Relaxed surfaces of Cu3Al2 (I4/mmm)

Miller indices refer to the conventional cell with roughly a = 3.0 Å, c = 13.9 Å. A slab's termination, or an adsorbate's site, needn't be the most stable one. Unless it was free, the lattice is the bulk crystal's, which may come from another functional.

A (110) slab (12 Al and 18 Cu atoms), relaxed in r2SCAN with the first 10 atoms held:
30
Lattice="4.2441 0 0 -2.122 6.9641 0 0 0 24.7502" pbc="T T F"
Cu 0 0 11.314
Al 2.122 1.457 11.314
Cu 0 2.811 11.314
Cu 2.122 4.153 11.314
Al 0 5.507 11.314
Cu 2.122 0 13.436
Al 0 1.457 13.436
Cu 2.122 2.811 13.436
Cu 0 4.153 13.436
Al 2.122 5.507 13.436
Al 2.122 1.459 6.979
Al 0 5.505 6.979
Cu 0 0 7.073
Cu 0 2.788 7.051
Cu 2.122 4.176 7.051
Cu 2.122 0 9.2
Al 0 1.454 9.165
Cu 2.122 2.806 9.179
Cu 0 4.158 9.179
Al 2.122 5.51 9.165
Cu 0 0 15.55
Al 2.122 1.454 15.585
Cu 0 2.806 15.571
Cu 2.122 4.158 15.571
Al 0 5.51 15.585
Cu 2.122 0 17.678
Cu 2.122 2.788 17.699
Cu 0 4.176 17.699
Al 0 1.459 17.771
Al 2.122 5.505 17.771
